Relaxed structures: Hf2PtAu

The outermost plane of Hf on both faces of a (001) film of Hf2PtAu was replaced by Sc, Ti or Zr. The film has 16 atoms in its cell. They relaxed, at the in-plane lattice that an earlier step gave it.

A (001) film of Hf2PtAu, about 13 Å thick (on the ordered crystal's own axes), relaxed in PBEsol:
16
Lattice="5.514 0 0 0 4.3375 0 0 0 24.5701" pbc="T T F"
Hf 3.921 1.084 6.677
Au 1.095 1.084 7.253
Pt 2.949 3.253 7.811
Hf 0.013 3.253 8.624
Hf 2.911 1.084 9.598
Pt 5.479 1.084 10.428
Au 1.743 3.253 10.965
Hf 4.428 3.253 11.773
Hf 1.564 1.084 12.797
Au 4.248 1.084 13.605
Pt 0.512 3.253 14.142
Hf 3.08 3.253 14.972
Hf 0.465 1.084 15.946
Pt 3.042 1.084 16.759
Au 4.896 3.253 17.317
Hf 2.07 3.253 17.893

A (001) film of Hf2PtAu, about 13 Å thick (on the ordered crystal's own axes), relaxed in r2SCAN:
16
Lattice="5.514 0 0 0 4.3375 0 0 0 24.5701" pbc="T T F"
Hf 3.856 1.084 6.563
Au 1.028 1.084 7.161
Pt 2.922 3.253 7.725
Hf 5.495 3.253 8.568
Hf 2.869 1.084 9.54
Pt 5.436 1.084 10.395
Au 1.738 3.253 10.943
Hf 4.419 3.253 11.768
Hf 1.572 1.084 12.802
Au 4.253 1.084 13.627
Pt 0.556 3.253 14.175
Hf 3.122 3.253 15.03
Hf 0.497 1.084 16.002
Pt 3.07 1.084 16.845
Au 4.963 3.253 17.409
Hf 2.135 3.253 18.007

A (001) film of Hf2PtAu, about 13 Å thick (on the ordered crystal's own axes), with Sc for the outermost Hf, relaxed in PBEsol:
16
Lattice="5.514 0 0 0 4.3375 0 0 0 24.2166" pbc="T T F"
Sc 3.935 1.084 6.443
Au 1.117 1.084 7.123
Pt 2.971 3.253 7.695
Hf 0.019 3.253 8.465
Hf 2.893 1.084 9.401
Pt 5.473 1.084 10.266
Au 1.736 3.253 10.818
Hf 4.414 3.253 11.592
Hf 1.577 1.084 12.625
Au 4.256 1.084 13.398
Pt 0.518 3.253 13.95
Hf 3.098 3.253 14.816
Hf 0.458 1.084 15.751
Pt 3.02 1.084 16.522
Au 4.874 3.253 17.094
Sc 2.057 3.253 17.773

A (001) film of Hf2PtAu, about 13 Å thick (on the ordered crystal's own axes), with Sc for the outermost Hf, relaxed in r2SCAN:
16
Lattice="5.514 0 0 0 4.3375 0 0 0 24.2166" pbc="T T F"
Sc 3.905 1.084 6.335
Au 1.082 1.084 7.025
Pt 2.952 3.253 7.607
Hf 5.509 3.253 8.413
Hf 2.872 1.084 9.342
Pt 5.445 1.084 10.229
Au 1.745 3.253 10.788
Hf 4.418 3.253 11.592
Hf 1.573 1.084 12.624
Au 4.246 1.084 13.429
Pt 0.546 3.253 13.988
Hf 3.119 3.253 14.875
Hf 0.482 1.084 15.804
Pt 3.039 1.084 16.609
Au 4.91 3.253 17.191
Sc 2.086 3.253 17.881

A (001) film of Hf2PtAu, about 13 Å thick (on the ordered crystal's own axes), with Ti for the outermost Hf, spin-polarized, relaxed in PBEsol:
16
Lattice="5.514 0 0 0 4.3375 0 0 0 24.2166" pbc="T T F"
Ti 3.907 1.084 6.674
Au 1.09 1.084 7.126
Pt 2.935 3.253 7.629
Hf 0.003 3.253 8.462
Hf 2.912 1.084 9.406
Pt 5.478 1.084 10.262
Au 1.742 3.253 10.793
Hf 4.421 3.253 11.604
Hf 1.57 1.084 12.613
Au 4.249 1.084 13.423
Pt 0.513 3.253 13.955
Hf 3.079 3.253 14.811
Hf 0.474 1.084 15.754
Pt 3.056 1.084 16.588
Au 4.901 3.253 17.091
Ti 2.084 3.253 17.543

A (001) film of Hf2PtAu, about 13 Å thick (on the ordered crystal's own axes), with Ti for the outermost Hf, spin-polarized, relaxed in r2SCAN (doubtful):
16
Lattice="5.514 0 0 0 4.3375 0 0 0 24.2166" pbc="T T F"
Ti 3.843 1.084 6.548
Au 1.012 1.084 7.052
Pt 2.871 3.253 7.553
Hf 5.475 3.253 8.421
Hf 2.875 1.084 9.331
Pt 5.441 1.084 10.232
Au 1.743 3.253 10.773
Hf 4.415 3.253 11.597
Hf 1.577 1.084 12.619
Au 4.248 1.084 13.444
Pt 0.55 3.253 13.984
Hf 3.116 3.253 14.886
Hf 0.516 1.084 15.795
Pt 3.12 1.084 16.663
Au 4.979 3.253 17.164
Ti 2.148 3.253 17.668

A (001) film of Hf2PtAu, about 13 Å thick (on the ordered crystal's own axes), with Zr for the outermost Hf, relaxed in PBEsol:
16
Lattice="5.514 0 0 0 4.3375 0 0 0 24.2166" pbc="T T F"
Zr 3.885 1.084 6.445
Au 1.072 1.084 7.099
Pt 2.935 3.253 7.636
Hf 0.001 3.253 8.45
Hf 2.914 1.084 9.418
Pt 5.479 1.084 10.252
Au 1.743 3.253 10.784
Hf 4.424 3.253 11.598
Hf 1.567 1.084 12.618
Au 4.249 1.084 13.433
Pt 0.513 3.253 13.965
Hf 3.077 3.253 14.799
Hf 0.476 1.084 15.766
Pt 3.056 1.084 16.58
Au 4.92 3.253 17.117
Zr 2.107 3.253 17.772

A (001) film of Hf2PtAu, about 13 Å thick (on the ordered crystal's own axes), with Zr for the outermost Hf, relaxed in r2SCAN:
16
Lattice="5.514 0 0 0 4.3375 0 0 0 24.2166" pbc="T T F"
Zr 3.814 1.084 6.321
Au 1 1.084 7.006
Pt 2.905 3.253 7.55
Hf 5.481 3.253 8.397
Hf 2.866 1.084 9.36
Pt 5.43 1.084 10.22
Au 1.732 3.253 10.766
Hf 4.412 3.253 11.593
Hf 1.58 1.084 12.624
Au 4.259 1.084 13.451
Pt 0.561 3.253 13.997
Hf 3.125 3.253 14.857
Hf 0.51 1.084 15.819
Pt 3.087 1.084 16.666
Au 4.991 3.253 17.21
Zr 2.177 3.253 17.896
